Relaxed structures: C2/m NbAs2(001) on Fm-3m Au(110)

3 cells of NbAs2(001) on 4 of Au(110), with [1-10] along [1-1-2]; the film is strained by +1.4% and −1.4% in the plane and +0.1% along its normal. The learned potential PET-MAD placed the film on the substrate, for up to three pairs of terminations. DFT then relaxed up to 6 Å on each side of the interface, with the rest of the substrate held and the rest of the film rigid, and the same atoms of each slab alone.

The interface (24 As, 32 Au and 12 Nb atoms), relaxed in r2SCAN+rVV10:
68
Lattice="2.9074 4.1116 0 -8.722 4.1116 0 0 0 38.4" pbc="T T F"
Au -1.448 2.052 7.257
Au -7.262 6.164 7.257
Au -4.355 6.164 7.257
Au -1.448 6.164 7.257
Au -5.81 4.108 8.516
Au -2.903 4.108 8.516
Au 0.004 4.108 8.516
Au -5.81 8.22 8.516
Au -4.357 2.055 10.1
Au -1.45 2.054 10.1
Au -7.264 6.166 10.1
Au -4.357 6.166 10.1
Au 0.002 0.001 11.514
Au -5.813 4.112 11.514
Au -2.906 4.112 11.514
Au 0.001 4.112 11.514
Au -7.236 6.177 12.915
Au -4.363 2.077 12.997
Au -1.473 2.056 12.956
Au -4.355 6.147 13.006
Au -8.644 4.131 14.337
Au -0.046 4.084 14.425
Au -2.913 4.153 14.419
Au -5.755 4.057 14.514
Au -7.169 6.214 15.693
Au -1.503 1.961 15.797
Au -1.425 6.076 16.04
Au -4.226 6.224 16.119
Au 0.029 0.171 17.139
Au -2.77 3.927 17.207
Au -5.932 4.458 17.479
Au 0.171 3.564 17.555
Nb -1.987 1.668 19.129
Nb -6.073 6.862 19.274
Nb -4.085 4.294 19.421
As 0.5 1.284 19.82
As -1.301 4.161 19.834
As -3.395 6.812 19.767
As 1.281 3.959 21.225
As -3.478 2.567 21.302
As -5.463 5.341 21.416
Nb -0.911 2.378 21.88
Nb -7.689 3.762 21.88
Nb -2.803 5.135 21.905
As 0.763 1.508 23.781
As -6.005 2.881 23.784
As -1.149 4.238 23.799
As -2.069 1.557 24.158
As -4.007 4.298 24.158
As -5.945 7.039 24.158
Nb -0.394 0.669 26.037
Nb -2.332 3.41 26.037
Nb -4.27 6.151 26.037
As 0.31 3.225 26.596
As -6.474 4.596 26.596
As -1.629 5.967 26.596
As -1.756 1.761 28.164
As -3.695 4.502 28.164
As -5.633 7.243 28.164
Nb 0.88 1.571 28.671
Nb -5.904 2.942 28.671
Nb -1.058 4.312 28.671
As -4.288 2.029 30.705
As 0.558 3.4 30.705
As -6.226 4.77 30.705
As 0.126 1.036 31.149
As -1.812 3.777 31.149
As -3.751 6.518 31.149

The strained slab of C2/m NbAs2(001) alone (24 As and 12 Nb atoms), relaxed in r2SCAN+rVV10:
36
Lattice="2.9074 4.1116 0 -8.722 4.1116 0 0 0 25.6" pbc="T T F"
As -0.171 0.821 6.997
As -2.109 3.563 6.997
As -4.047 6.304 6.997
Nb -4.842 3.672 7.361
Nb 0.003 5.042 7.361
Nb -6.78 6.413 7.361
As -3.502 2.564 9.203
As 1.343 3.935 9.203
As -5.441 5.305 9.203
Nb -0.797 2.426 9.317
Nb -7.581 3.797 9.317
Nb -2.735 5.168 9.317
As 0.785 1.484 11.263
As -5.999 2.855 11.263
As -1.153 4.225 11.263
As -2.041 1.557 11.658
As -3.98 4.298 11.658
As -5.918 7.039 11.658
Nb -0.366 0.669 13.537
Nb -2.305 3.41 13.537
Nb -4.243 6.151 13.537
As 0.337 3.225 14.097
As -6.447 4.596 14.097
As -1.601 5.966 14.097
As -1.729 1.761 15.665
As -3.667 4.502 15.665
As -5.605 7.243 15.665
Nb 0.907 1.571 16.171
Nb -5.876 2.941 16.171
Nb -1.031 4.312 16.171
As -4.261 2.029 18.205
As 0.585 3.399 18.205
As -6.199 4.77 18.205
As 0.153 1.036 18.649
As -1.785 3.777 18.649
As -3.723 6.518 18.649

The interface (24 As, 32 Au and 12 Nb atoms), relaxed in r2SCAN+rVV10:
68
Lattice="2.9074 4.1116 0 -8.722 4.1116 0 0 0 38.4" pbc="T T F"
Au -1.448 2.052 7.155
Au -7.262 6.164 7.155
Au -4.355 6.164 7.155
Au -1.448 6.164 7.155
Au -5.81 4.108 8.414
Au -2.903 4.108 8.414
Au 0.004 4.108 8.414
Au -5.81 8.22 8.414
Au -4.357 2.055 9.998
Au -1.45 2.054 9.998
Au -7.264 6.166 9.998
Au -4.357 6.166 9.998
Au 0.002 0.001 11.412
Au -5.813 4.112 11.412
Au -2.906 4.112 11.412
Au 0.001 4.112 11.412
Au -1.408 2.084 12.825
Au -4.399 2.082 12.879
Au -7.24 6.128 12.868
Au -4.39 6.143 12.882
Au 0.067 4.227 14.195
Au -2.903 4.08 14.344
Au -5.869 4 14.41
Au -5.804 8.208 14.414
Au -1.283 2.253 15.677
Au -4.413 5.966 15.737
Au -7.182 6.116 15.722
Au -4.392 2.098 15.854
Au 0.368 4.278 16.93
Au -2.476 4.048 17.479
Au -6.46 3.321 17.834
Au 0.059 0.966 17.867
As -4.726 5.028 18.342
As -3.458 1.82 18.712
As 1.528 2.99 18.802
Nb -1.422 1.019 20.328
Nb -3.269 3.844 20.323
Nb -5.16 6.648 20.329
As -0.688 3.612 20.921
As -7.416 5.042 20.994
As -2.552 6.414 20.962
As -2.806 2.127 22.391
As 2.051 3.521 22.408
As -4.734 4.899 22.354
Nb -0.16 1.956 23.008
Nb -6.941 3.324 23.026
Nb -2.105 4.676 23.002
As -0.422 3.808 24.89
As -7.206 5.179 24.89
As -2.361 6.549 24.89
As -1.373 1.119 25.261
As -3.311 3.86 25.261
As -5.249 6.601 25.261
Nb -1.63 2.98 27.132
Nb -8.414 4.35 27.132
Nb -3.568 5.721 27.132
As 1.009 2.791 27.719
As -5.775 4.161 27.719
As -0.929 5.532 27.719
As -1.056 1.325 29.282
As -2.994 4.066 29.282
As -4.932 6.807 29.282
Nb -5.194 2.512 29.81
Nb -0.349 3.883 29.81
Nb -7.133 5.253 29.81
As -3.015 2.003 31.233
As 1.83 3.374 31.233
As -4.954 4.744 31.233

The strained slab of C2/m NbAs2(001) alone (24 As and 12 Nb atoms), relaxed in r2SCAN+rVV10:
36
Lattice="2.9074 4.1116 0 -8.722 4.1116 0 0 0 25.6" pbc="T T F"
As 1.175 2.901 6.656
As -5.609 4.271 6.656
As -0.763 5.642 6.656
Nb -1.442 1.065 8.063
Nb -3.38 3.806 8.063
Nb -5.319 6.547 8.063
As -0.727 3.632 8.596
As -7.511 5.002 8.596
As -2.666 6.373 8.596
As -2.831 2.15 10.119
As 2.015 3.521 10.119
As -4.769 4.891 10.119
Nb -0.195 1.959 10.744
Nb -6.979 3.329 10.744
Nb -2.133 4.7 10.744
As -0.442 3.819 12.615
As -7.226 5.189 12.615
As -2.381 6.56 12.615
As -1.393 1.129 12.986
As -3.331 3.871 12.986
As -5.269 6.612 12.986
Nb -1.65 2.99 14.856
Nb -8.434 4.361 14.856
Nb -3.588 5.731 14.856
As 0.989 2.801 15.443
As -5.795 4.171 15.443
As -0.949 5.542 15.443
As -1.075 1.335 17.007
As -3.014 4.076 17.007
As -4.952 6.817 17.007
Nb -5.214 2.523 17.535
Nb -0.369 3.893 17.535
Nb -7.152 5.264 17.535
As -3.035 2.014 18.958
As 1.81 3.384 18.958
As -4.974 4.755 18.958

The interface (24 As, 32 Au and 12 Nb atoms), relaxed in r2SCAN+rVV10:
68
Lattice="2.9074 4.1116 0 -8.722 4.1116 0 0 0 38.4" pbc="T T F"
Au -1.448 2.052 7.352
Au -7.262 6.164 7.352
Au -4.355 6.164 7.352
Au -1.448 6.164 7.352
Au -5.81 4.108 8.61
Au -2.903 4.108 8.61
Au 0.004 4.108 8.61
Au -5.81 8.22 8.61
Au -4.357 2.055 10.194
Au -1.45 2.054 10.194
Au -7.264 6.166 10.194
Au -4.357 6.166 10.194
Au 0.002 0.001 11.609
Au -5.813 4.112 11.609
Au -2.906 4.112 11.609
Au 0.001 4.112 11.609
Au -4.361 6.18 13.044
Au -1.451 6.162 13.038
Au -1.444 2.053 13.058
Au -7.269 6.162 13.057
Au -5.816 4.145 14.528
Au -2.928 4.11 14.469
Au 0.03 4.115 14.533
Au -5.804 8.195 14.521
Au -1.384 2.067 15.94
Au -1.494 6.151 15.916
Au -7.287 6.139 16.007
Au -4.339 6.193 15.981
Au -2.915 4.046 17.243
Au -5.778 4.078 17.418
Au 0 4.263 17.386
Au -5.812 8.139 17.387
As -5.183 5.937 19.158
As -0.839 1.02 19.467
As -2.426 3.102 19.475
As -0.666 4.706 19.923
As -5.651 3.37 19.959
As 1.276 2.11 20.062
Nb -3.807 2.565 21.676
Nb 1.081 3.996 21.764
Nb -5.771 5.268 21.765
As -3.111 5.116 22.324
As -1.141 2.425 22.396
As -7.938 3.749 22.374
As 1.546 2.243 23.832
As -5.224 3.6 23.816
As -0.398 5.004 23.799
Nb -0.666 0.686 24.424
Nb -2.604 3.427 24.424
Nb -4.543 6.168 24.424
As -0.929 2.538 26.305
As -7.712 3.909 26.305
As -2.867 5.279 26.305
As -3.761 2.594 26.692
As 1.085 3.965 26.692
As -5.699 5.335 26.692
Nb -2.145 1.681 28.633
Nb -4.083 4.422 28.633
Nb -6.021 7.163 28.633
As 0.561 1.538 28.788
As -1.377 4.279 28.788
As -3.316 7.02 28.788
Nb -0.193 3.057 30.679
Nb -6.977 4.428 30.679
Nb -2.131 5.798 30.679
As -2.928 3.187 31.009
As 1.918 4.558 31.009
As -4.866 5.928 31.009

The strained slab of C2/m NbAs2(001) alone (24 As and 12 Nb atoms), relaxed in r2SCAN+rVV10:
36
Lattice="2.9074 4.1116 0 -8.722 4.1116 0 0 0 25.6" pbc="T T F"
As -3.109 3.05 6.942
As 1.737 4.42 6.942
As -5.047 5.79 6.942
As 1.302 2.057 7.489
As -5.482 3.428 7.489
As -0.636 4.799 7.489
Nb -3.783 2.568 9.42
Nb 1.062 3.939 9.42
Nb -5.722 5.309 9.42
As -1.145 2.389 9.984
As -7.928 3.759 9.984
As -3.083 5.13 9.984
As 1.571 2.244 11.49
As -5.213 3.615 11.49
As -0.368 4.985 11.49
Nb -0.648 0.689 12.062
Nb -2.586 3.43 12.062
Nb -4.524 6.171 12.062
As -0.91 2.541 13.943
As -7.694 3.912 13.943
As -2.848 5.282 13.943
As -3.742 2.597 14.331
As 1.103 3.968 14.331
As -5.681 5.338 14.331
Nb -2.126 1.684 16.271
Nb -4.065 4.425 16.271
Nb -6.003 7.166 16.271
As 0.579 1.541 16.426
As -1.359 4.282 16.426
As -3.297 7.023 16.426
Nb -0.174 3.06 18.318
Nb -6.958 4.431 18.318
Nb -2.113 5.801 18.318
As -2.91 3.19 18.647
As 1.936 4.561 18.647
As -4.848 5.931 18.647
